Relaxed structures from a DFT study of Mo-Al divacancy in Mo3Al (Pm-3n)

They can include metastable forms and reference structures, such as a clean host or a free molecule. Learned potentials proposed many of the starting structures, and made any amorphous part.

A periodic cell (Al31Mo95), relaxed in r2SCAN:
126
Lattice="9.8923 9.8923 0 9.8923 0 9.8923 9.8923 -9.8923 0" pbc="T T T"
Mo 7.417 -6.184 0.002
Mo 12.37 -6.191 0.009
Mo 7.418 -3.709 -0.001
Mo 7.402 -1.235 0.002
Mo 12.375 -1.233 0.004
Mo 17.385 -1.222 0.001
Al 4.903 0 0.01
Al 14.895 0 0.007
Mo 7.402 1.234 0.002
Mo 12.375 1.233 0.004
Mo 17.385 1.221 0.001
Mo 7.418 3.709 -0.001
Mo 7.417 6.184 0.002
Mo 12.37 6.191 0.009
Mo 9.865 -7.391 1.233
Mo 4.923 -2.478 1.239
Mo 9.889 -2.471 1.236
Mo 14.848 -2.466 1.235
Mo 4.923 2.478 1.239
Mo 9.889 2.471 1.236
Mo 14.848 2.466 1.235
Mo 9.865 7.391 1.234
Mo 18.672 0 2.323
Al 12.323 -7.466 2.474
Mo 13.595 -4.96 2.472
Mo 8.655 -4.94 2.471
Mo 11.131 -4.941 2.47
Mo 16.075 -4.946 2.471
Al 7.402 -2.467 2.473
Al 12.37 -2.473 2.475
Al 17.319 -2.46 2.47
Mo 3.613 0 2.471
Mo 6.122 0 2.471
Mo 8.649 0 2.478
Mo 11.128 0 2.477
Mo 13.616 0 2.468
Mo 16.15 0 2.475
Al 7.402 2.467 2.473
Al 12.37 2.473 2.475
Al 17.319 2.459 2.47
Mo 8.655 4.939 2.471
Mo 11.131 4.941 2.471
Mo 16.075 4.945 2.471
Mo 13.595 4.959 2.472
Al 12.323 7.466 2.474
Mo 14.816 -7.414 3.708
Mo 9.889 -2.465 3.712
Mo 14.852 -2.469 3.706
Mo 19.766 -2.52 3.695
Mo 9.889 2.465 3.712
Mo 14.852 2.469 3.706
Mo 19.766 2.519 3.695
Mo 14.816 7.414 3.708
Mo 12.363 -6.185 4.934
Mo 17.308 -6.183 4.947
Al 9.892 -4.94 4.947
Al 14.837 -4.945 4.945
Mo 12.366 -3.71 4.949
Mo 17.313 -3.709 4.937
Mo 7.411 -1.235 4.943
Mo 12.369 -1.234 4.946
Mo 17.333 -1.232 4.944
Al 4.943 0 4.936
Al 14.853 0 4.94
Al 19.819 0 4.856
Mo 7.411 1.235 4.943
Mo 12.368 1.234 4.946
Mo 17.333 1.232 4.944
Mo 12.366 3.709 4.949
Mo 17.313 3.708 4.937
Al 9.892 4.94 4.947
Al 14.837 4.944 4.945
Mo 12.363 6.185 4.935
Mo 17.308 6.183 4.947
Mo 22.284 -1.233 4.976
Al 9.889 0 4.981
Mo 22.284 1.232 4.976
Mo 14.842 -7.422 6.184
Mo 9.892 -2.478 6.194
Mo 14.838 -2.47 6.181
Mo 19.788 -2.458 6.177
Mo 9.892 2.478 6.194
Mo 14.838 2.469 6.181
Mo 19.788 2.458 6.176
Mo 14.842 7.421 6.184
Al 17.316 -7.421 7.423
Mo 13.602 -4.943 7.418
Mo 16.076 -4.948 7.418
Mo 18.551 -4.946 7.419
Mo 21.022 -4.947 7.417
Al 12.359 -2.47 7.423
Al 17.313 -2.473 7.416
Al 22.259 -2.475 7.421
Mo 13.595 0 7.415
Mo 16.075 0 7.421
Mo 18.556 0 7.397
Mo 21.018 0 7.414
Mo 23.496 0 7.431
Mo 25.975 0 7.413
Al 12.359 2.469 7.423
Al 17.313 2.473 7.416
Al 22.259 2.474 7.421
Mo 13.602 4.942 7.418
Mo 16.076 4.948 7.418
Mo 18.551 4.945 7.419
Mo 21.022 4.947 7.417
Al 17.316 7.421 7.423
Mo 8.673 0 7.469
Mo 11.11 0 7.464
Mo 19.782 -7.476 8.679
Mo 14.834 -2.466 8.655
Mo 19.785 -2.477 8.653
Mo 24.736 -2.471 8.656
Mo 14.834 2.466 8.655
Mo 19.785 2.477 8.652
Mo 24.736 2.471 8.656
Mo 19.782 7.476 8.679
Al 19.787 -4.965 9.884
Al 14.838 -4.946 9.89
Mo 22.257 -3.71 9.891
Mo 12.34 -1.228 9.868
Al 19.78 0 9.887
Mo 12.34 1.228 9.868
Mo 22.257 3.71 9.891
Al 14.838 4.946 9.89
Al 19.787 4.965 9.884

A periodic cell (Al31Mo95), relaxed in r2SCAN:
126
Lattice="9.8923 9.8923 0 9.8923 0 9.8923 9.8923 -9.8923 0" pbc="T T T"
Mo 7.415 -6.189 0
Mo 12.375 -6.193 0.007
Mo 7.424 -3.712 0.001
Mo 12.37 -1.234 0.002
Mo 17.373 -1.223 0.002
Al 4.852 0 0.049
Al 9.875 0 0.005
Mo 12.37 1.234 0.002
Mo 17.373 1.223 0.002
Mo 7.424 3.712 0.001
Mo 7.415 6.189 0
Mo 12.375 6.193 0.007
Mo 9.914 -7.47 1.226
Mo 4.975 -2.5 1.236
Mo 9.884 -2.476 1.233
Mo 14.843 -2.47 1.235
Mo 4.975 2.5 1.236
Mo 9.884 2.476 1.233
Mo 14.843 2.47 1.235
Mo 9.914 7.47 1.226
Mo 18.624 0 2.407
Mo 21.087 0 2.446
Al 12.409 -7.464 2.468
Mo 11.135 -4.962 2.471
Mo 8.658 -4.946 2.47
Mo 13.601 -4.944 2.471
Mo 16.076 -4.94 2.471
Al 7.42 -2.463 2.473
Al 12.362 -2.474 2.471
Al 17.332 -2.465 2.467
Mo 6.099 0 2.467
Mo 8.602 0 2.478
Mo 11.119 0 2.478
Mo 13.606 0 2.467
Mo 16.095 0 2.479
Al 7.42 2.463 2.473
Al 12.362 2.474 2.471
Al 17.332 2.465 2.467
Mo 8.658 4.946 2.47
Mo 13.601 4.944 2.471
Mo 16.076 4.94 2.471
Mo 11.135 4.962 2.471
Al 12.409 7.464 2.468
Mo 14.866 -7.392 3.706
Mo 9.885 -2.464 3.709
Mo 14.844 -2.47 3.706
Mo 19.805 -2.485 3.7
Mo 9.885 2.464 3.709
Mo 14.844 2.47 3.706
Mo 19.805 2.485 3.7
Mo 14.866 7.392 3.706
Mo 12.368 -6.186 4.933
Mo 17.312 -6.183 4.944
Al 9.894 -4.945 4.945
Al 14.838 -4.944 4.944
Mo 12.366 -3.711 4.947
Mo 17.314 -3.71 4.939
Mo 12.363 -1.234 4.94
Mo 17.32 -1.235 4.937
Al 4.901 0 4.902
Al 14.843 0 4.945
Al 19.78 0 4.899
Mo 12.363 1.234 4.94
Mo 17.32 1.235 4.937
Mo 12.366 3.711 4.947
Mo 17.314 3.71 4.939
Al 9.894 4.945 4.945
Al 14.838 4.944 4.944
Mo 12.368 6.186 4.933
Mo 17.312 6.182 4.944
Mo 7.401 -1.232 4.953
Mo 22.228 -1.234 4.971
Al 9.876 0 4.978
Mo 7.401 1.232 4.953
Mo 22.228 1.234 4.971
Mo 14.84 -7.429 6.18
Mo 9.889 -2.477 6.187
Mo 14.835 -2.474 6.182
Mo 19.786 -2.466 6.18
Mo 9.889 2.477 6.187
Mo 14.836 2.473 6.182
Mo 19.786 2.466 6.18
Mo 14.84 7.429 6.18
Al 17.313 -7.421 7.422
Mo 13.601 -4.943 7.417
Mo 16.074 -4.948 7.418
Mo 18.549 -4.947 7.419
Mo 21.021 -4.948 7.419
Al 12.362 -2.469 7.416
Al 17.309 -2.474 7.416
Al 22.259 -2.474 7.42
Mo 13.595 0 7.41
Mo 16.064 0 7.438
Mo 18.546 0 7.413
Mo 21.019 0 7.416
Mo 23.497 0 7.429
Mo 25.967 0 7.397
Al 12.362 2.469 7.416
Al 17.309 2.474 7.416
Al 22.259 2.474 7.42
Mo 13.601 4.943 7.417
Mo 16.074 4.948 7.418
Mo 18.549 4.947 7.419
Mo 21.021 4.948 7.419
Al 17.313 7.421 7.422
Mo 8.664 0 7.466
Mo 11.112 0 7.462
Mo 19.783 -7.474 8.667
Mo 14.833 -2.461 8.657
Mo 19.781 -2.477 8.656
Mo 24.732 -2.473 8.654
Mo 14.833 2.462 8.657
Mo 19.781 2.477 8.656
Mo 24.732 2.473 8.654
Mo 19.783 7.474 8.667
Al 19.786 -4.988 9.891
Al 14.838 -4.947 9.89
Mo 22.253 -3.714 9.89
Mo 12.27 -1.221 9.859
Mo 17.283 -1.232 9.885
Al 24.777 0 9.891
Mo 12.27 1.221 9.859
Mo 17.283 1.232 9.885
Mo 22.253 3.714 9.89
Al 14.838 4.947 9.89
Al 19.786 4.988 9.891

A periodic cell (Al31Mo95), relaxed in r2SCAN:
126
Lattice="9.8923 9.8923 0 9.8923 0 9.8923 9.8923 -9.8923 0" pbc="T T T"
Mo 7.418 -6.191 0.003
Al 9.901 -4.987 0
Mo 2.434 -1.224 0
Mo 7.415 -1.236 0
Mo 12.37 -1.238 0
Al 4.92 -0.001 0
Mo 7.416 1.239 0.002
Mo 2.451 1.251 0.044
Al 4.945 4.945 0.001
Mo 7.411 6.191 -0.001
Mo 12.378 6.188 0.01
Mo 12.381 -6.202 0.053
Mo 9.915 -7.464 1.221
Mo 4.946 -2.477 1.237
Mo 9.896 -2.484 1.234
Mo 14.834 -2.47 1.232
Mo 4.888 2.474 1.249
Mo 9.889 2.48 1.235
Mo 14.843 2.47 1.233
Mo 9.876 7.461 1.218
Mo 18.488 -0.006 2.407
Al 21.021 0.041 2.43
Mo 8.669 -4.957 2.47
Mo 11.149 -5.011 2.467
Mo 13.588 -5.006 2.471
Mo 16.069 -4.936 2.469
Al 7.423 -2.481 2.473
Al 12.365 -2.519 2.473
Al 17.3 -2.473 2.469
Mo 6.198 -0.006 2.468
Mo 8.673 0.005 2.479
Mo 11.129 -0.005 2.477
Mo 13.585 -0.007 2.467
Mo 16.06 0.004 2.478
Mo 3.77 0.066 2.478
Al 7.382 2.48 2.472
Al 12.365 2.482 2.473
Al 17.339 2.472 2.473
Mo 16.081 4.936 2.47
Mo 8.659 4.954 2.469
Mo 11.133 4.966 2.466
Mo 13.603 4.961 2.471
Al 12.373 7.462 2.47
Mo 14.784 -7.417 3.694
Mo 9.896 -2.476 3.711
Mo 14.837 -2.472 3.707
Mo 19.777 -2.469 3.696
Mo 9.888 2.472 3.71
Mo 14.843 2.472 3.707
Mo 19.825 2.471 3.696
Mo 14.838 7.416 3.706
Mo 12.373 -6.197 4.884
Mo 17.312 -6.179 4.946
Al 9.9 -4.954 4.939
Al 14.837 -4.947 4.94
Mo 17.31 -3.706 4.941
Mo 7.422 -1.235 4.944
Mo 12.362 -1.239 4.947
Mo 17.312 -1.234 4.948
Mo 22.266 -1.224 4.941
Al 4.958 0.003 4.945
Al 19.778 0.001 4.903
Mo 7.424 1.24 4.942
Mo 17.312 1.235 4.949
Mo 22.275 1.254 4.904
Mo 17.314 3.707 4.94
Al 14.841 4.945 4.946
Al 9.895 4.951 4.944
Mo 12.369 6.183 4.93
Mo 17.317 6.18 4.947
Mo 12.364 -3.72 4.956
Al 9.894 -0.001 4.991
Al 14.835 -0.001 4.953
Mo 12.362 1.237 4.956
Mo 12.365 3.711 4.956
Mo 14.847 -7.42 6.174
Mo 9.894 -2.484 6.191
Mo 14.833 -2.475 6.184
Mo 19.781 -2.458 6.181
Mo 9.898 2.486 6.191
Mo 14.83 2.474 6.186
Mo 19.773 2.462 6.176
Mo 14.841 7.424 6.178
Al 17.313 -7.421 7.419
Mo 13.601 -4.942 7.415
Mo 16.076 -4.949 7.413
Mo 18.55 -4.946 7.421
Mo 21.022 -4.945 7.416
Al 12.358 -2.468 7.425
Al 17.309 -2.474 7.419
Al 22.256 -2.472 7.413
Mo 13.59 0.002 7.428
Mo 16.07 0.002 7.429
Mo 18.548 0.001 7.404
Mo 21.017 0.005 7.398
Mo 23.492 0.002 7.41
Mo 25.974 0.002 7.408
Al 17.308 2.477 7.42
Al 22.256 2.478 7.38
Mo 13.6 4.943 7.418
Mo 18.55 4.949 7.413
Mo 21.022 4.947 7.417
Mo 16.075 4.951 7.421
Al 17.313 7.424 7.418
Mo 8.67 0.001 7.478
Mo 11.11 0.004 7.483
Al 12.357 2.472 7.459
Mo 24.727 2.474 8.649
Mo 19.77 -7.473 8.674
Mo 14.837 -2.468 8.657
Mo 19.786 -2.484 8.653
Mo 24.731 -2.474 8.651
Mo 14.84 2.469 8.662
Mo 19.788 2.485 8.654
Mo 19.778 7.48 8.669
Al 14.843 -4.948 9.888
Mo 17.321 -3.714 9.891
Mo 22.253 -3.719 9.879
Mo 27.259 -1.222 9.889
Al 19.786 -0.001 9.882
Al 24.768 0 9.884
Mo 22.262 1.237 9.884
Mo 27.263 1.223 9.891
Mo 17.316 3.715 9.89
Mo 22.255 3.711 9.879
Al 19.787 4.984 9.886

A periodic cell (Al31Mo95), relaxed in r2SCAN:
126
Lattice="9.8923 9.8923 0 9.8923 0 9.8923 9.8923 -9.8923 0" pbc="T T T"
Al 9.888 -4.989 0.048
Mo 7.426 -3.708 0.006
Mo 12.355 -3.706 0.005
Mo 7.413 -1.237 0.005
Mo 12.367 -1.236 0.002
Al 4.968 -0.001 0.01
Al 14.841 0.004 0.001
Mo 12.364 1.237 0.002
Mo 12.354 6.184 0.008
Mo 19.861 0.093 0.188
Mo 4.926 -2.48 1.238
Mo 9.887 -2.466 1.236
Mo 14.843 -2.468 1.236
Mo 4.941 2.488 1.239
Mo 9.892 2.469 1.234
Mo 14.838 2.473 1.238
Mo 9.881 7.423 1.235
Al 12.311 -7.425 2.433
Mo 3.602 0.02 2.446
Al 17.355 2.477 2.421
Mo 13.599 -4.953 2.473
Mo 8.655 -4.913 2.499
Mo 11.126 -4.914 2.497
Mo 16.075 -4.944 2.47
Al 7.4 -2.461 2.471
Al 12.366 -2.465 2.475
Al 17.308 -2.467 2.471
Mo 6.119 0.005 2.474
Mo 8.647 0.005 2.476
Mo 11.125 0.007 2.476
Mo 13.607 0.001 2.473
Mo 16.12 0.011 2.457
Mo 18.629 -0.025 2.488
Al 7.41 2.469 2.475
Al 12.367 2.479 2.48
Mo 8.657 4.942 2.48
Mo 11.127 4.945 2.48
Mo 16.072 4.94 2.469
Mo 13.594 4.964 2.472
Al 12.322 7.471 2.481
Mo 19.746 2.47 3.628
Mo 14.816 -7.409 3.701
Mo 9.887 -2.462 3.705
Mo 14.847 -2.466 3.709
Mo 19.75 -2.515 3.719
Mo 9.889 2.473 3.723
Mo 14.861 2.47 3.701
Mo 14.813 7.417 3.707
Mo 12.376 -6.186 4.918
Al 9.896 -4.958 4.938
Al 14.84 -4.941 4.943
Mo 12.363 -3.709 4.943
Mo 17.312 -3.709 4.946
Mo 7.408 -1.237 4.939
Mo 12.366 -1.236 4.949
Al 4.941 0.004 4.929
Al 14.854 0.002 4.939
Al 19.838 -0.006 4.896
Mo 7.413 1.236 4.946
Mo 17.331 1.233 4.923
Mo 22.282 1.24 4.936
Mo 17.312 3.706 4.918
Al 14.836 4.947 4.943
Mo 12.361 6.184 4.939
Mo 17.31 6.182 4.939
Mo 17.315 -6.184 4.952
Al 19.785 -4.962 4.971
Mo 17.324 -1.237 4.956
Mo 22.285 -1.235 4.977
Al 9.886 0.008 4.962
Mo 12.364 1.234 4.954
Mo 12.359 3.709 4.96
Mo 19.791 2.46 6.111
Mo 14.838 -7.418 6.181
Mo 9.889 -2.468 6.181
Mo 14.84 -2.47 6.184
Mo 19.787 -2.465 6.188
Mo 14.838 2.473 6.181
Mo 14.835 7.422 6.181
Mo 9.893 2.46 6.25
Al 17.324 -7.421 7.417
Mo 13.6 -4.953 7.414
Mo 16.075 -4.949 7.416
Mo 18.548 -4.942 7.442
Mo 21.022 -4.938 7.439
Al 12.365 -2.483 7.415
Al 17.314 -2.473 7.424
Al 22.257 -2.474 7.425
Mo 8.666 -0.014 7.45
Mo 13.604 -0.001 7.417
Mo 16.078 0.001 7.418
Mo 18.556 0.005 7.394
Mo 21.018 0.003 7.413
Mo 23.491 0 7.419
Mo 25.965 0.001 7.424
Al 12.351 2.474 7.422
Al 17.32 2.471 7.399
Al 22.253 2.467 7.405
Mo 13.601 4.945 7.416
Mo 16.075 4.942 7.414
Mo 18.548 4.936 7.402
Mo 21.021 4.935 7.404
Al 17.308 7.413 7.409
Mo 11.116 -0.017 7.452
Mo 19.785 2.476 8.643
Mo 14.839 -2.476 8.655
Mo 19.785 -2.486 8.662
Mo 24.735 -2.469 8.654
Mo 14.847 2.481 8.65
Mo 24.727 2.475 8.652
Mo 19.781 7.424 8.651
Mo 19.785 -7.461 8.809
Mo 17.286 -6.18 9.86
Mo 22.279 -6.177 9.873
Al 24.734 -4.938 9.89
Mo 12.393 -1.237 9.866
Mo 27.224 -1.226 9.876
Al 19.78 -0.001 9.887
Mo 12.431 1.238 9.851
Mo 17.31 1.241 9.891
Mo 27.217 1.236 9.874
Mo 17.313 3.71 9.888
Mo 22.255 3.705 9.887
Al 19.785 4.939 9.887
Al 24.725 4.947 9.891
Mo 17.325 6.187 9.889

A periodic cell (Al31Mo95), relaxed in r2SCAN:
126
Lattice="9.8923 9.8923 0 9.8923 0 9.8923 9.8923 -9.8923 0" pbc="T T T"
Mo 7.416 -6.192 0.003
Mo 12.377 -6.185 0.008
Mo 2.445 -1.234 0.007
Mo 17.369 -1.221 0.006
Mo 2.445 1.233 0.007
Mo 17.369 1.22 0.006
Mo 7.416 6.191 0.003
Mo 12.377 6.184 0.008
Mo 9.883 -7.45 1.23
Mo 4.946 -2.482 1.234
Mo 9.894 -2.478 1.23
Mo 14.834 -2.47 1.233
Mo 4.946 2.481 1.234
Mo 9.894 2.477 1.23
Mo 14.835 2.469 1.233
Mo 9.883 7.449 1.23
Al 12.37 -7.445 2.471
Mo 8.663 -4.96 2.471
Mo 11.131 -4.967 2.471
Mo 13.602 -4.959 2.471
Mo 16.077 -4.941 2.472
Al 7.419 -2.48 2.471
Al 12.361 -2.484 2.471
Al 17.3 -2.476 2.471
Mo 3.767 0 2.471
Mo 6.201 0 2.472
Mo 8.675 0 2.472
Mo 11.124 0 2.472
Mo 13.584 0 2.472
Mo 16.055 -0.001 2.472
Mo 18.465 0 2.473
Al 20.999 0 2.471
Al 7.419 2.479 2.471
Al 12.361 2.483 2.471
Al 17.3 2.475 2.472
Mo 16.077 4.94 2.472
Mo 8.663 4.959 2.471
Mo 11.131 4.966 2.471
Mo 13.602 4.958 2.471
Al 12.37 7.444 2.471
Mo 14.838 -7.411 3.709
Mo 9.894 -2.478 3.713
Mo 14.834 -2.47 3.71
Mo 19.775 -2.443 3.712
Mo 19.775 2.442 3.712
Mo 9.894 2.477 3.713
Mo 14.834 2.469 3.71
Mo 14.838 7.41 3.709
Mo 12.377 -6.185 4.934
Mo 17.317 -6.179 4.949
Al 14.842 -4.943 4.946
Al 19.788 -4.912 4.948
Mo 17.308 -3.701 4.94
Mo 7.416 -1.236 4.945
Mo 12.368 -1.234 4.949
Mo 17.369 -1.221 4.937
Mo 22.229 -1.234 4.935
Al 24.708 0 4.945
Mo 7.416 1.236 4.945
Mo 12.368 1.234 4.949
Mo 17.369 1.22 4.937
Mo 22.229 1.234 4.935
Mo 17.308 3.7 4.941
Al 14.842 4.942 4.946
Al 19.788 4.911 4.948
Mo 12.377 6.184 4.934
Mo 17.317 6.178 4.949
Mo 12.362 -3.712 4.953
Al 9.892 0 4.989
Al 14.873 0 4.953
Mo 12.362 3.711 4.953
Mo 14.84 -7.423 6.18
Mo 9.894 -2.488 6.192
Mo 14.835 -2.472 6.184
Mo 19.778 -2.413 6.161
Mo 19.778 2.412 6.161
Mo 9.894 2.487 6.192
Mo 14.835 2.471 6.184
Mo 14.84 7.422 6.18
Al 17.314 -7.423 7.423
Mo 13.602 -4.947 7.418
Mo 16.078 -4.947 7.418
Mo 18.55 -4.947 7.417
Mo 21.022 -4.947 7.417
Al 12.359 -2.471 7.426
Al 17.314 -2.471 7.413
Al 22.251 -2.47 7.408
Mo 13.594 0 7.423
Mo 16.078 0 7.43
Mo 18.561 0 7.357
Mo 21.002 0 7.353
Mo 23.486 0 7.412
Mo 25.97 0 7.405
Al 12.359 2.47 7.426
Al 17.314 2.47 7.413
Al 22.251 2.47 7.409
Mo 13.602 4.946 7.418
Mo 16.078 4.946 7.418
Mo 18.55 4.946 7.418
Mo 21.022 4.946 7.418
Al 17.314 7.422 7.423
Mo 8.669 0 7.479
Mo 11.11 0 7.482
Mo 19.786 -2.488 8.643
Mo 19.786 2.487 8.643
Mo 19.778 -7.48 8.674
Mo 14.84 -2.47 8.655
Mo 24.727 -2.472 8.652
Mo 14.84 2.469 8.655
Mo 24.727 2.471 8.652
Mo 19.778 7.479 8.674
Al 19.785 0 9.847
Al 14.842 -4.95 9.889
Al 19.788 -4.981 9.887
Mo 17.317 -3.714 9.886
Mo 22.254 -3.712 9.882
Mo 17.309 -1.236 9.89
Mo 22.26 -1.235 9.886
Al 14.816 -0.001 9.89
Al 24.766 0 9.883
Mo 17.309 1.235 9.89
Mo 22.26 1.234 9.886
Mo 17.317 3.714 9.886
Mo 22.254 3.711 9.882
Al 14.842 4.949 9.889
Al 19.788 4.98 9.887
